Relaxed structures from a DFT study of an N dangling bond (backed by two Si) near the interface of SiO2 on Si3N4 (model 2)

They can include metastable forms and reference structures, such as a clean host or a free molecule. Learned potentials proposed many of the starting structures, and made any amorphous part.

A periodic cell (H16N81O72Si94, charge -1), relaxed in HSE06:
263
Lattice="11.3 0 0 0 11.3 0 -0.2279 0.9257 25.4412" pbc="T T T"
Si 1.506 0.661 0.148
O 9.843 2.143 0.077
O 3.097 3.384 0.132
O 10.492 9.262 0.105
H 6.284 5.014 0.393
N 7.22 5.166 0.747
H 2.424 9.173 0.697
O 10.662 6.538 0.826
Si 8.706 1.296 0.898
N 2.079 5.807 0.866
O 2.902 0.932 0.965
H 7.613 8.983 0.956
N 0.314 0.156 1.237
H 2.601 6.62 1.17
N 6.953 8.273 1.22
N 7.329 2.344 1.339
Si 0.222 9.707 1.296
Si 3.083 2.467 1.48
N 9.571 4.224 1.55
N 1.821 9.099 1.506
Si 7.293 6.611 1.66
Si 7.869 3.948 1.791
H 5.65 0.438 1.891
N 1.562 2.988 2.218
Si 1.712 4.798 2.215
Si 10.174 5.734 2.177
Si 5.998 1.781 2.393
N 9.215 0.858 2.492
N 4.479 2.726 2.481
N 5.828 6.644 2.506
Si 5.848 8.332 2.545
N 8.712 6.495 2.741
Si 10.794 0.197 2.777
N 10.78 9.779 2.815
N 4.293 8.89 2.93
N 0.354 5.54 3.039
Si 2.66 9.309 3.023
H 5.338 6.007 3.101
H 2.618 0.378 3.313
H 10.19 9.119 3.289
N 7.468 4.25 3.478
N 2.748 4.873 3.571
N 2.822 10.848 3.836
Si 1.094 2.443 3.903
Si 3.783 3.514 3.935
Si 8.449 1.231 3.996
N 6.78 1.734 3.957
N 0.273 0.934 4.112
N 6.446 8.916 4.096
Si 8.149 5.66 4.167
N 1.938 8.299 4.211
H 1.024 8.685 4.447
Si 1.21 5.074 4.496
N 2.657 2.402 4.599
Si 4.79 8.788 4.612
Si 6.707 3.325 4.721
N 0.332 3.633 4.902
N 9.154 2.438 5.05
N 5.046 3.751 5.061
N 8.831 11.258 5.146
N 9.544 5.444 5.184
N 7 6.418 5.209
N 4.236 7.207 5.194
Si 7.302 8.121 5.327
Si 2.575 7.427 5.524
N 8.976 8.243 5.515
Si 3.336 11.129 5.474
Si 10.055 3.826 5.619
Si 0.408 0.246 5.798
N 1.78 5.898 5.808
N 4.25 9.777 5.871
N 11.196 9.882 5.899
Si 9.456 9.848 5.952
Si 5.524 6.701 6.144
N 4.273 1.097 6.218
N 1.967 0.501 6.342
Si 9.191 1.236 6.286
Si 2.838 2.02 6.251
N 7.34 3.803 6.266
Si 9.55 6.779 6.364
N 6.24 8.219 6.702
Si 4.859 3.851 6.82
N 10.76 1.185 6.886
N 11.007 7.165 7.094
N 2.039 8.023 7.073
N 3.187 3.467 7.159
Si 0.475 8.81 7.211
Si 5.334 9.573 7.234
N 5.453 5.455 7.297
Si 1.246 6.453 7.316
N 10.155 3.804 7.422
Si 7.198 5.177 7.36
N 8.885 10.108 7.534
N 6.163 11.047 7.5
N 8.2 1.455 7.644
N 8.568 6.17 7.638
Si 5.049 1.053 7.725
Si 7.298 2.857 7.737
N 5.629 2.644 7.825
Si 10.82 2.357 8.127
Si 7.732 11.161 8.137
H 9.688 9.886 8.187
N 1.121 2.64 8.62
Si 2.352 3.795 8.605
Si 9.268 4.842 8.567
N -0.011 9.498 8.596
N 1.811 5.476 8.665
N 4.636 9.355 8.743
N 7.696 4.151 8.75
H 4.153 8.47 8.946
N 4.281 0.79 9.289
H 7.723 11.051 9.567
N 10.362 1.914 9.827
N 10.081 5.244 10.021
Si 4.507 10.514 9.963
N 3.216 3.413 10.126
Si 2.198 6.416 10.051
N 3.695 7.273 10.054
Si 0.019 8.845 10.087
Si 0.725 2.151 10.227
H 4.571 6.831 10.291
N 1.36 7.838 10.435
Si 3.567 1.758 10.511
N 9.762 8.113 10.648
H 7.06 8.405 10.619
N 1.951 1.141 10.796
N 3.097 10.069 10.944
Si 9.645 6.511 11.077
Si 2.883 8.398 11.108
N 0.718 3.512 11.242
N 0.25 10.143 11.18
N 5.766 10.709 11.161
N 7.857 1.566 11.252
Si 9.515 1.975 11.371
H 7.251 2.365 11.392
Si 8.279 8.656 11.384
Si 2.296 3.972 11.503
Si 10.705 4.496 11.5
N 8.607 10.328 11.454
Si 1.713 10.946 11.54
N 2.264 5.617 11.578
O 8.066 6.293 11.629
Si 7.296 11.345 11.741
Si 10.163 10.609 12.006
N 4.415 1.603 12.104
N 9.534 3.488 12.193
N 10.73 6.015 12.35
N 10.452 0.967 12.411
O 4.657 5.367 12.415
Si 5.107 11.365 12.592
N 3.258 7.866 12.693
Si 3.274 6.187 12.823
O 2.688 3.392 12.952
O 7.053 3.929 12.95
N 8.163 8.246 13.112
Si 7.816 6.574 13.266
N 1.566 11.219 13.295
Si 5.746 4.753 13.429
H 3.633 8.509 13.37
N 6.638 11.398 13.39
Si 3.929 2.54 13.487
Si 8.59 3.896 13.536
O 4.081 10.516 13.491
N 10.305 10.143 13.665
Si -0.048 11.568 13.802
O 6.384 6.172 13.956
N 8.882 5.491 14.129
Si 10.415 6.274 14.051
O 4.954 3.575 14.233
O 2.897 5.766 14.35
Si 9.185 9.045 14.262
Si 2.905 11.287 14.305
O 3.459 1.49 14.615
O 8.771 2.81 14.738
O 10.098 7.748 14.721
O 0.325 5.698 14.955
Si 6.939 10.997 15.033
O 8.178 9.923 15.245
O 0.061 0.893 15.266
Si 1.826 5.565 15.535
O 5.625 10.32 15.723
O 2.893 10.554 15.742
O 7.161 1.086 15.884
Si 8.285 2.213 16.167
O 1.89 4.076 16.173
Si 4.259 10.154 16.548
O 2.187 6.665 16.672
Si 10.971 0.877 16.834
O 9.435 1.358 16.944
O 4.047 8.608 16.936
O 7.819 3.51 17.061
O 3.05 2.05 17.351
Si 1.791 3.046 17.406
O 9 5.968 17.419
O 0.491 2.1 17.472
O 10.659 8.089 17.542
O 0.048 10.715 17.479
Si 2.956 7.673 17.672
Si 7.891 4.877 17.945
O 4.332 11.077 17.871
O 6.401 5.551 18.07
Si 0.239 9.274 18.239
Si 10.093 6.774 18.317
O 1.788 8.678 18.31
Si 3.765 1.147 18.469
O 3.938 6.771 18.648
O 1.776 3.875 18.787
O 0.076 5.878 18.77
O 4.964 2.055 19.054
Si 5.248 5.941 19.172
O 8.474 4.552 19.415
O 2.724 0.816 19.684
Si 0.825 4.783 19.711
O 9.39 7.309 19.684
O 10.855 9.475 19.722
O 4.686 4.563 19.817
O 8.768 2.114 20.113
Si 4.948 3.064 20.317
O 10.916 3.866 20.33
Si 9.312 3.641 20.439
O 5.996 6.736 20.38
Si 9.872 8.528 20.63
O 1.87 5.437 20.765
O 6.435 11.762 20.787
Si 7.474 1.692 20.998
O 6.42 2.95 20.995
Si 2.942 1.145 21.258
O 3.734 2.586 21.312
O 8.529 9.19 21.257
O 10.78 7.971 21.848
O 8.883 4.013 21.942
O 3.979 11.348 21.869
O 1.525 1.098 22.046
Si 5.9 6.509 21.991
Si 2.649 6.034 22.078
Si 5.567 11.328 22.126
O 4.274 6.257 22.206
O 2.095 7.547 22.177
O 8.159 1.325 22.426
O 6.103 9.862 22.399
Si 7.522 9.112 22.545
O 6.623 5.206 22.583
O 1.115 9.923 22.575
O 6.869 7.627 22.707
Si 0.809 8.353 22.684
Si 0.789 11.4 23.121
Si 7.907 4.437 23.165
O 2.135 5.05 23.251
O 5.875 0.946 23.447
O 10.478 11.542 23.364
O 8.384 9.823 23.747
Si 7.336 1.579 23.801
O 7.232 3.174 23.933
O 8.88 5.196 24.203
O 0.572 7.976 24.217
Si 9.353 10.964 24.442
O 1.032 2.836 24.559
Si 1.552 4.381 24.597
O 1.502 11.625 24.566
N 0.137 5.263 25.07
N 8.246 12.207 25.112
Si 9.848 4.671 25.423
Si 0.414 6.94 25.419

A periodic cell (H16N81O72Si94, charge +1), relaxed in HSE06:
263
Lattice="11.3 0 0 0 11.3 0 -0.2279 0.9257 25.4412" pbc="T T T"
Si 1.538 0.708 0.137
O 9.878 2.181 0.122
O 3.118 3.445 0.126
O 10.501 9.308 0.141
H 6.352 5.082 0.366
H 2.44 9.227 0.674
N 7.263 5.233 0.781
O 10.709 6.595 0.82
Si 8.72 1.331 0.898
N 2.111 5.869 0.894
H 7.623 9.05 0.883
O 2.916 1 0.99
N 0.351 0.213 1.25
H 2.64 6.691 1.159
N 7.007 8.339 1.236
Si 0.25 9.765 1.297
N 7.362 2.406 1.373
Si 3.105 2.543 1.473
N 1.857 9.163 1.499
N 9.611 4.282 1.563
Si 7.341 6.68 1.674
Si 7.914 4.008 1.807
H 5.657 0.514 1.923
N 1.596 3.083 2.238
Si 1.742 4.887 2.244
Si 10.209 5.799 2.158
Si 6.019 1.859 2.406
N 9.225 0.887 2.514
N 4.496 2.811 2.494
Si 5.906 8.411 2.546
N 5.898 6.726 2.556
Si 10.818 0.253 2.765
N 8.77 6.573 2.765
N 4.349 8.975 2.934
N 10.832 9.826 2.851
Si 2.711 9.388 2.99
N 0.366 5.614 3.061
H 5.383 6.077 3.114
H 2.735 0.443 3.242
H 10.082 9.228 3.16
N 7.537 4.329 3.516
N 2.745 4.957 3.645
N 2.838 10.925 3.814
Si 1.12 2.526 3.89
Si 3.799 3.586 3.945
Si 8.467 1.3 4.003
N 6.803 1.812 3.982
N 0.282 1.021 4.107
N 6.499 8.996 4.115
Si 8.211 5.746 4.187
N 1.977 8.348 4.161
H 0.978 8.529 4.176
Si 1.183 5.143 4.511
N 2.674 2.461 4.6
Si 4.836 8.861 4.606
Si 6.736 3.407 4.735
N 0.351 3.694 4.934
N 9.172 2.523 5.064
N 5.068 3.83 5.07
N 4.263 7.267 5.197
N 8.859 11.332 5.201
N 9.609 5.558 5.271
N 7.068 6.495 5.252
Si 7.34 8.202 5.35
Si 3.36 11.211 5.44
Si 2.602 7.484 5.463
N 9.027 8.323 5.618
Si 10.08 3.901 5.653
Si 0.43 0.396 5.766
N 1.626 6.074 5.822
N 4.253 9.843 5.851
Si 9.461 9.945 6.023
N 11.226 10.021 5.974
Si 5.559 6.767 6.15
N 4.288 1.171 6.204
Si 2.856 2.092 6.245
N 1.984 0.563 6.348
Si 9.2 1.343 6.3
N 7.352 3.878 6.298
Si 9.515 6.851 6.463
N 6.259 8.292 6.706
Si 4.875 3.919 6.823
N 10.767 1.254 6.9
Si 0.648 8.947 7.049
N 2.126 8.124 7.064
N 3.194 3.542 7.154
Si 5.332 9.637 7.217
N 5.464 5.53 7.311
Si 7.202 5.239 7.405
Si 1.346 6.541 7.41
N 11.02 7.312 7.392
N 10.154 3.869 7.451
N 6.14 11.115 7.496
N 8.197 1.52 7.65
N 8.835 10.167 7.586
Si 5.028 1.114 7.726
N 8.577 6.235 7.739
N 5.617 2.702 7.838
Si 7.284 2.914 7.754
Si 10.823 2.424 8.143
Si 7.688 11.255 8.156
H 9.207 9.518 8.267
N 10.981 8.515 8.367
N 1.123 2.688 8.621
Si 2.376 3.805 8.621
Si 9.257 4.852 8.629
N 1.861 5.509 8.686
N 4.622 9.372 8.707
N 7.678 4.196 8.782
H 4.172 8.474 8.911
N 4.247 0.806 9.268
H 7.663 11.122 9.574
N 10.35 1.952 9.807
Si 4.482 10.523 9.928
N 3.206 3.406 10.145
N 10.062 5.211 10.083
Si 2.254 6.38 10.11
N 3.721 7.266 10.056
Si -0.085 8.55 10.134
Si 0.712 2.17 10.222
H 4.608 6.843 10.289
Si 3.538 1.743 10.518
N 1.379 7.795 10.46
H 6.977 8.259 10.63
N 1.909 1.109 10.739
N 9.671 8.002 10.732
N 0.134 10.121 10.791
N 3.049 10.04 10.859
Si 2.931 8.382 11.129
N 5.723 10.7 11.126
N 7.839 1.54 11.229
Si 9.542 6.4 11.187
N 0.723 3.505 11.257
Si 9.495 1.945 11.356
H 7.245 2.335 11.431
Si 8.158 8.578 11.43
N 8.505 10.245 11.371
Si 1.633 10.883 11.394
Si 2.299 3.958 11.536
Si 10.701 4.451 11.563
N 2.289 5.602 11.619
O 7.983 6.164 11.712
Si 7.254 11.323 11.715
Si 10.101 10.518 11.818
N 4.365 1.576 12.097
N 9.534 3.424 12.232
N 10.435 0.847 12.293
N 10.694 5.964 12.412
O 4.667 5.28 12.46
Si 5.075 11.344 12.57
N 3.345 7.839 12.687
Si 3.32 6.157 12.865
O 2.65 3.367 12.979
O 7.042 3.827 13.034
N 8.06 8.165 13.137
N 1.5 11.039 13.16
Si 7.753 6.483 13.356
H 3.663 8.48 13.395
N 10.295 9.957 13.435
O 4.046 10.456 13.412
N 6.607 11.382 13.355
Si 3.857 2.468 13.508
Si 5.723 4.639 13.504
Si 8.59 3.821 13.595
Si -0.105 11.396 13.693
O 6.342 6.057 14.06
Si 10.386 6.228 14.125
N 8.862 5.425 14.187
Si 9.146 8.988 14.208
Si 2.827 11.16 14.22
O 4.904 3.458 14.273
O 2.899 5.771 14.372
O 3.302 1.384 14.555
O 10.031 7.711 14.741
O 8.824 2.729 14.767
O 0.328 5.694 14.994
Si 6.927 10.99 15.008
O -0.038 0.668 15.172
O 8.216 9.961 15.161
Si 1.836 5.553 15.571
O 5.611 10.286 15.657
O 2.863 10.428 15.653
O 7.153 1.063 15.871
Si 8.307 2.153 16.201
O 1.924 4.053 16.154
Si 4.242 10.108 16.495
O 2.201 6.64 16.703
Si 10.976 0.775 16.772
O 9.446 1.263 16.946
O 4.066 8.568 16.916
O 7.862 3.461 17.078
O 0.527 2.027 17.287
O 3.088 2.04 17.339
Si 1.804 2.998 17.368
O 9.029 5.933 17.428
O 0.088 10.654 17.461
O 10.693 8.044 17.552
Si 2.989 7.648 17.693
O 4.31 11.056 17.794
Si 7.923 4.84 17.957
O 6.433 5.511 18.058
Si 10.112 6.742 18.339
O 1.825 8.651 18.331
Si 0.272 9.23 18.251
Si 3.788 1.119 18.453
O 3.981 6.751 18.652
O 1.724 3.789 18.765
O 0.09 5.842 18.787
O 5.001 2.003 19.048
Si 5.287 5.906 19.165
O 8.501 4.524 19.43
O 2.754 0.779 19.672
Si 0.837 4.737 19.714
O 9.409 7.294 19.7
O 10.88 9.454 19.725
O 4.711 4.526 19.791
O 8.795 2.091 20.143
Si 4.975 3.031 20.299
O 10.934 3.843 20.372
O 6.045 6.694 20.372
Si 9.332 3.62 20.467
Si 9.883 8.524 20.637
O 1.918 5.391 20.735
O 6.456 11.739 20.818
Si 7.494 1.672 21.016
O 6.441 2.932 20.997
Si 2.964 1.129 21.245
O 3.756 2.566 21.291
O 8.544 9.202 21.262
O 10.781 7.99 21.876
O 3.992 11.337 21.885
O 1.547 1.108 22.041
O 8.893 4.006 21.966
Si 2.673 6.042 22.035
Si 5.926 6.504 21.983
O 2.098 7.55 22.109
O 4.294 6.27 22.182
Si 5.577 11.322 22.154
O 8.17 1.325 22.456
O 6.12 9.864 22.457
O 6.627 5.204 22.615
Si 7.543 9.116 22.553
O 1.143 9.94 22.58
O 6.899 7.625 22.695
Si 0.839 8.368 22.661
Si 0.815 11.417 23.117
Si 7.918 4.441 23.18
O 2.149 5.092 23.238
O 10.505 11.559 23.384
O 5.877 0.956 23.472
Si 7.337 1.59 23.818
O 8.411 9.831 23.765
O 7.254 3.185 23.976
O 8.89 5.209 24.224
O 0.651 8.001 24.211
Si 9.369 10.985 24.443
O 1.058 2.881 24.56
Si 1.577 4.426 24.578
O 1.522 11.662 24.574
N 8.26 0.931 25.137
N 0.168 5.304 25.083
Si 9.878 4.709 25.427
Si 0.459 6.98 25.41
